Relaxed structures: amorphous Zn74Si26 oxide

A learned potential made each cell by melting and quenching, and DFT then relaxed it at 0 K.

A cell of the glass, with its volume free (O54Si11Zn32), relaxed in r2SCAN+rVV10:
97
Lattice="10.5452 0 0 0 10.5452 0 0 0 10.5452" pbc="T T T"
O 0.631 4.204 0.243
O 4.119 6.245 0.193
Zn 4.464 9.941 0.245
O 8.619 0.089 0.398
O 8.672 2.961 0.64
O 7.048 6.114 0.696
Si 2.791 7.034 0.702
O 3.235 8.588 0.834
O 0.255 9.135 0.751
O 6.105 9.11 0.755
O 2.916 0.753 0.99
Zn 0.363 5.777 1.128
Zn 0.114 2.593 1.212
Zn 5.624 7.209 1.228
Si 9.611 9.96 1.487
O 5.866 3.068 1.643
Zn 1.869 9.659 1.694
Zn 7.624 2.308 2.088
O 2.289 6.495 2.158
O 10.317 0.663 2.301
O 8.778 9.014 2.535
Zn 6.775 9.584 2.572
Zn 2.663 1.898 2.663
O 3.621 3.562 2.661
O 1.122 3.128 2.832
Si 5.184 3.732 2.976
O 10.357 5.931 2.958
O 5.737 7.941 3.101
O 7.377 0.74 3.242
Zn 2.27 4.784 3.156
O 5.401 5.331 3.295
Zn 10.084 4.007 3.483
Zn 9.119 7.359 3.452
O 8.326 3.392 3.649
O 1.854 9.145 3.572
Zn 1.335 7.265 3.935
O 3.466 0.614 4.029
Zn 9.368 0.56 3.965
Si 6.019 6.661 4.047
O 7.613 6.433 4.216
O 5.536 2.897 4.333
Si 2.248 10.264 4.665
O 1.027 0.851 4.83
Zn 7.264 2.054 4.816
O 2.232 5.764 4.939
O 10.32 7.963 5.011
Zn 8.094 4.817 5.122
Zn 4.386 1.738 5.363
O 0.11 3.3 5.399
O 5.411 6.84 5.56
O 8.736 0.874 5.717
Si 1.212 2.17 5.814
O 2.749 2.675 5.926
Zn 0.808 5.035 6.06
O 9.539 5.723 6.167
Zn 3.765 5.96 6.157
O 2.458 9.744 6.19
O 7.573 3.433 6.311
Si 9.727 7.33 6.405
O 8.31 8.121 6.676
Zn 9.218 2.501 6.768
O 5.431 1.511 7.029
Zn 6.433 7.728 7.028
Zn 8.684 9.995 6.992
O 0.738 1.761 7.31
Zn 6.099 3.484 7.462
O 4.538 4.602 7.488
O 0.246 7.479 7.647
O 5.373 9.403 7.587
Zn 1.189 10.407 7.578
Zn 3.506 8.987 7.674
Zn 3.093 3.361 7.802
O 1.516 4.562 7.816
O 3.388 7.094 7.802
Si 5.845 0.349 8.112
O 7.446 0.135 8.371
Zn 1.678 6.381 8.411
O 10.093 9.967 8.37
O 9.199 2.731 8.719
O 6.481 6.64 8.655
Zn 4.673 5.979 8.913
O 2.618 10.433 8.996
Zn 0.525 3.499 9.063
O 6.64 3.327 9.371
O 8.601 5.13 9.425
Zn 9.557 0.921 9.45
Zn 10.411 8.334 9.472
O 5.263 0.704 9.606
O 3.291 2.517 9.566
Si 8.205 3.578 9.758
Si 7.659 6.429 9.803
O 8.556 7.791 9.769
Si 2.416 1.186 9.989
Zn 7.452 9.41 9.963
O 0.838 1.582 10.113
O 1.454 6.916 10.272
Zn 5.164 2.565 10.422

A cell of the glass, with its volume free (O57Si12Zn33), relaxed in r2SCAN+rVV10:
102
Lattice="10.7482 0 0 0 10.7482 0 0 0 10.7482" pbc="T T T"
Zn 0.077 7.655 0.211
O 4.462 8.998 0.245
Zn 10.6 10.488 0.215
O 8.81 0.233 0.429
O 5.933 6.798 0.478
O 4.341 3.021 0.624
Si 5.688 2.085 0.694
O 8.329 5.176 0.771
Zn 0.899 2.867 1.001
O 6.961 3.025 1.054
Si 2.49 5.694 1.236
O 2.057 7.289 1.18
O 9.646 3.053 1.341
Zn 8.022 9.394 1.313
O 1.256 4.714 1.538
Si 8.264 3.817 1.646
O 9.767 8.507 1.622
O 0.503 0.772 1.82
Zn 9.381 1.262 2.027
Zn 4.7 9.892 1.998
O 5.524 1.137 2.063
Zn 5.186 6.601 2.23
O 3.643 5.401 2.345
O 2.824 10.411 2.329
O 2.334 2.356 2.472
Zn 2.296 8.566 2.683
Si 1.818 0.856 2.834
O 6.716 9.792 2.793
O 10.184 6.186 2.93
Si 10.063 7.784 3.062
O 4.247 8.222 3.204
Si 6.616 0.651 3.263
O 8.042 1.333 3.272
Zn 3.572 3.58 3.302
O 8.122 3.998 3.292
Zn 0.522 4.582 3.329
O 6.48 6.252 3.645
O 0.641 8.492 3.752
Zn 8.375 5.996 3.856
O 8.771 7.934 4.013
O 10.425 3.071 4.203
O 5.313 3.929 4.182
O 1.409 0.597 4.399
O 5.944 0.731 4.717
Si 8.933 3.406 4.682
Zn 7.38 9.033 4.672
O 1.518 5.382 4.816
Si 5.677 5.391 4.781
Si 4.354 7.962 4.852
O 4.326 6.315 4.998
Zn 10.624 10.413 4.991
Zn 1.463 7.299 5.208
O 3.267 2.801 5.257
Zn 5.196 2.359 5.437
O 9.031 4.919 5.474
O 5.706 8.55 5.506
O 8.815 10.128 5.523
O 2.976 8.457 5.551
O 8.227 2.491 5.794
Zn 2.776 4.529 5.972
Zn 2.379 1.329 6.109
Zn 0.049 5.131 6.163
O 6.432 5.262 6.203
Zn 7.583 0.672 6.359
O 0.197 7.065 6.642
Zn 9.704 8.595 6.807
O 0.431 9.937 6.906
Zn 8.08 5.843 7.145
O 8.112 7.702 7.185
O 3.412 0.246 7.334
O 5.92 2.398 7.271
Zn 2.346 9.43 7.301
O 3.755 5.112 7.428
Zn 6.482 8.648 7.393
O 1.104 1.986 7.536
Zn 5.399 4.204 7.526
O 1.112 4.584 7.707
Zn 10.431 0.721 7.792
Zn 7.882 2.897 7.79
O 6.592 10.49 7.782
Zn 5.006 0.844 8.167
Zn 3.993 6.743 8.159
O 8.754 1.26 8.334
Zn 1.024 6.607 8.363
O 2.52 7.877 8.512
Si 1.395 3.212 8.558
O 8.167 4.606 8.674
O 5.47 7.722 8.811
O 2.95 3.083 9.128
Zn 7.556 0.201 9.535
O 5.374 4.404 9.48
O 10.606 6.281 9.786
O 0.417 3.163 9.864
Zn 9.745 4.619 10.015
O 5.852 1.212 10.108
Si 3.939 3.964 10.081
Zn 6.904 5.3 10.221
O 0.924 9.283 10.181
Zn 2.7 8.684 10.298
Si 5.747 8.169 10.355
O 7.073 9.077 10.423
O 3.114 5.311 10.511

A cell of the glass, with its volume free (O54Si11Zn32), relaxed in r2SCAN+rVV10:
97
Lattice="10.7006 0 0 0 10.7006 0 0 0 10.7006" pbc="T T T"
O 7.836 0.661 0.134
Zn 4.529 9.375 0.241
Zn 7.329 3.669 0.467
O 4.061 5.246 0.552
O 6.714 5.509 0.58
Si 6.299 0.782 0.667
O 0.48 0.933 0.658
Zn 2.081 2.126 0.682
O 10.324 6.446 0.671
Si 9.194 7.551 0.928
O 3.09 8.38 0.981
Zn 9.306 1.551 1.151
O 6.081 2.297 1.24
O 1.747 4.091 1.167
Zn 10.594 4.572 1.268
O 8.997 3.413 1.463
O 9.704 8.923 1.644
Zn 3.551 6.603 1.839
O 5.896 10.347 1.826
O 3.264 1.357 1.977
O 8.003 7.188 2.02
Zn 0.278 10.282 2.018
Si 6.732 6.147 2.077
O 5.389 6.897 2.595
Zn 4.762 2.322 2.714
Zn 2.598 8.884 2.833
O 9.326 0.591 2.981
O 7.042 4.948 3.134
O 2.082 6.957 3.107
Zn 8.877 4.291 3.239
O 10.431 5.444 3.215
Zn 8.578 9.351 3.237
Zn 2.058 1.317 3.39
Si 5.6 10.182 3.467
O 1.359 10.125 3.579
O 0.539 2.311 3.688
O 4.301 9.237 3.731
Si 1.075 5.973 3.949
O 5.488 0.97 4.069
O 6.864 9.395 4.094
Si 9.86 1.638 4.162
O 2.017 4.71 4.332
O 8.765 2.8 4.419
O 4.112 3.109 4.413
Zn 5.083 7.567 4.486
Zn 6.27 4.922 4.901
O 9.238 8.817 5.01
Si 3.371 4.369 5.103
O 4.441 5.652 5.157
Zn 0.212 9.75 5.166
O 0.546 6.726 5.316
Zn 9.301 6.974 5.421
O 10.064 0.807 5.559
Zn 5.382 1.976 5.691
O 7.992 5.686 5.76
O 6.588 3.445 6.089
Zn 8.487 3.778 6.054
Zn 7.463 9.311 6.111
O 5.863 7.905 6.208
O 1.427 9.442 6.599
O 3.02 4.105 6.685
Zn 1.289 7.491 6.91
Zn 0.016 1.691 7.093
Zn 6.901 6.523 7.204
O 9.832 3.491 7.329
O 7.072 0.026 7.402
Zn 3.912 5.66 7.422
O 3.895 10.179 7.373
O 8.186 7.929 7.526
O 4.897 2.148 7.617
Zn 4.661 8.392 7.607
O 1.794 1.148 7.678
O 3.013 7.284 7.653
Si 2.307 10.266 7.681
Zn 3.069 2.631 7.989
Zn 6.211 3.528 8.017
Zn 5.395 0.396 8.24
O 5.661 5.417 8.248
O 10.579 7.273 8.326
Si 9.265 8.184 8.688
O 9.71 9.731 8.776
Zn 8.224 0.326 8.864
Si 9.397 3.202 8.892
O 9.785 1.598 8.968
O 7.785 3.377 9.205
O 2.011 9.679 9.194
Zn 0.171 5.859 9.532
O 4.844 7.997 9.561
Zn 0.395 0.009 9.683
O 2.096 5.837 9.748
Zn 2.724 7.773 9.686
O 2.901 3.195 9.82
O 10.318 4.085 9.849
Zn 5.411 6.218 10.046
O 8.566 7.814 10.133
O 5.276 0.299 10.19
Si 2.693 4.604 10.636

A cell of the glass, with its volume free (O57Si12Zn33), relaxed in r2SCAN+rVV10:
102
Lattice="10.8876 0 0 0 10.8876 0 0 0 10.8876" pbc="T T T"
O 1.013 0.085 0.333
O 0.028 6.967 0.269
O 5.29 7.023 0.304
O 2.107 8.687 0.532
O 0.47 4.431 0.601
Si 2.463 10.253 0.649
Zn 6.013 3.553 0.664
Si 8.645 1.997 0.877
O 7.911 3.457 0.94
Si 9.379 7.143 0.9
O 10.248 2.121 1.042
O 9.476 8.789 1.026
O 5.136 1.997 1.449
O 4.772 4.786 1.649
Si 5.246 6.356 1.794
O 7.94 1.007 2.011
Zn 0.629 0.96 2.138
O 2.941 10.796 2.094
O 9.23 6.266 2.247
Zn 8.86 10.153 2.197
Zn 0.305 3.706 2.342
Zn 3.47 1.923 2.449
O 1.726 2.467 2.631
Zn 8.189 4.554 2.646
O 6.581 6.242 2.725
O 4.164 7.202 2.681
Zn 6.322 1.42 3.173
O 10.189 0.254 3.341
Zn 5.03 4.12 3.433
O 9.69 3.5 3.473
O 8.301 8.863 3.576
O 6.815 3.361 3.675
O 4.539 1.12 4.023
Zn 9.461 7.162 3.982
Zn 3.202 10.56 4.018
Zn 9.135 1.696 4.171
Si 3.712 7.303 4.234
O 0.346 8.159 4.248
Zn 6.7 7.166 4.411
O 2.386 6.437 4.46
O 3.593 8.84 4.7
Zn 0.017 9.961 4.678
O 7.464 0.373 4.777
O 10.754 5.79 4.77
Si 7.943 9.68 4.95
O 4.069 3.995 4.98
O 1.631 0.017 5.148
Si 0.963 6.916 5.092
Zn 10.289 4.056 5.295
O 4.882 6.795 5.301
O 8.131 6.447 5.51
O 6.688 8.841 5.504
Zn 4.118 2.176 5.601
Zn 7.103 3.35 5.59
O 8.927 2.758 5.888
O 9.291 9.624 5.864
Zn 4.9 8.824 6.182
Zn 4.732 5.109 6.365
Zn 6.437 0.486 6.632
Si 1.576 0.549 6.687
O 5.812 2.308 6.67
O 1.205 7.236 6.673
O 2.627 1.782 6.763
O 0.595 4.104 6.943
O 6.681 4.801 6.946
Si 7.836 5.989 7.043
O 0.025 0.885 7.081
O 5.052 10.268 7.324
Zn 9.478 2.118 7.603
O 9.227 5.367 7.642
Zn 9.719 10.27 7.616
O 1.977 10.277 7.743
Zn 2.206 3.3 7.823
Zn 2.463 6.325 7.844
O 8.111 0.614 7.878
O 3.552 4.803 7.881
Zn 1.118 8.59 8.081
Si 10.544 4.602 8.175
O 7.252 7.033 8.16
Zn 5.905 3.185 8.346
Zn 3.708 9.904 8.568
O 3.01 7.979 8.718
O 10.255 8.966 8.931
O 10.132 3.273 9.024
O 0.628 5.591 9.063
Zn 8.327 8.311 9.307
Si 7.44 0.457 9.394
O 6.1 1.415 9.409
O 2.39 2.899 9.728
O 5.626 4.386 9.812
O 7.235 9.813 9.756
Zn 6.564 6.169 9.874
Zn 3.61 4.395 9.979
O 8.51 1.222 10.342
O 3.633 10.55 10.417
Zn 0.617 2.66 10.47
O 8.284 6.801 10.644
Zn 3.477 7.597 10.593
Si 0.952 5.713 10.697
O 2.558 5.876 10.737
Zn 4.835 1.018 10.771
Zn 0.152 9.2 10.765

A cell of the glass, with its volume free (O57Si12Zn33), relaxed in r2SCAN+rVV10:
102
Lattice="10.8466 0 0 0 10.8466 0 0 0 10.8466" pbc="T T T"
Si 2.436 8.578 0.019
O 9.33 0.531 0.202
O 2.132 1.538 0.554
O 9.199 3.931 0.812
O 1.184 9.368 0.753
Zn 5.361 10.085 0.822
Si 10.555 4.846 1.047
O 2.9 7.386 1.021
Zn 7.978 8.384 1.246
Zn 2.485 3.412 1.317
O 6.208 3.424 1.374
Zn 1.539 0.139 1.779
O 4.79 5.646 1.771
Si 9.317 0.288 1.866
O 0.717 3.842 1.858
O 10.246 6.126 2.05
Zn 7.926 3.08 2.137
O 9.223 9.537 2.128
Si 3.594 6.641 2.277
O 8.037 1.134 2.392
Si 5.227 4.208 2.415
O 10.684 0.921 2.478
O 5.419 10.523 2.627
O 3.952 3.217 2.651
O 7.734 7.242 2.762
Zn 0.915 6.943 2.923
Zn 4.488 1.421 3.078
O 2.472 5.864 3.102
O 2.802 0.461 3.181
Zn 10.596 2.812 3.198
O 4.463 7.688 3.219
Zn 8.846 5.717 3.411
Zn 3.816 9.594 3.372
O 1.975 8.701 3.575
O 8.907 3.797 3.688
Zn 6.152 6.73 3.673
Zn 7.017 0.055 3.756
O 6.039 4.641 3.769
Zn 8.84 8.337 4.098
O 5.865 1.496 4.46
Zn 1.736 0.802 4.682
O 10.813 7.656 4.668
O 0.562 2.294 4.836
O 8.285 9.994 4.844
Si 1.312 8.516 5.031
O 8.58 6.576 5.229
O 4.377 9.606 5.304
Zn 4.03 7.683 5.366
Zn 8.302 3.876 5.55
O 5.562 6.675 5.602
Zn 5.5 4.745 5.713
O 0.916 9.971 5.696
Si 5.897 1.838 6.024
Zn 9.762 10.303 5.959
O 2.258 7.675 6.082
O 2.921 0.861 6.249
O 4.84 3.066 6.296
O 7.412 2.194 6.447
Si 0.126 2.605 6.38
Zn 10.118 6.729 6.395
Si 4.088 10.576 6.541
O 9.827 3.676 6.652
Zn 7.233 6.77 6.657
O 7.161 4.836 6.831
O 10.436 1.099 6.926
O 5.425 0.58 6.967
O 1.424 3.165 7.141
O 9.677 8.678 7.152
Zn 3.247 2.742 7.292
Zn 1.556 10.608 7.503
Zn 8.657 1.331 7.675
O 0.327 6.18 7.844
Zn 2.243 6.883 7.898
O 3.519 9.816 7.855
Zn 7.107 3.674 8.301
O 2.961 5.082 8.344
O 7.401 7.819 8.258
Si 8.668 8.855 8.411
O 8.217 10.415 8.497
Zn 0.94 4.444 8.621
O 3.08 1.775 8.998
O 5.369 3.915 9.055
O 1.032 0.189 9.288
O 8.053 2.314 9.258
Zn 4.102 0.102 9.352
Si 4.162 4.972 9.477
O 1.805 7.98 9.488
O 4.719 6.474 9.623
Zn 10.842 7.056 9.586
O 0.553 2.769 9.672
Zn 6.051 7.688 9.703
Si 1.685 1.611 9.843
O 9.514 8.468 9.8
Zn 7.444 0.462 10.063
O 5.588 0.843 10.417
Zn 9.616 2.534 10.352
Zn 10.627 9.984 10.362
O 0.294 5.4 10.496
Zn 5.186 2.724 10.627
O 3.713 9.571 10.716
O 3.601 4.102 10.754
O 6.765 9.031 10.824
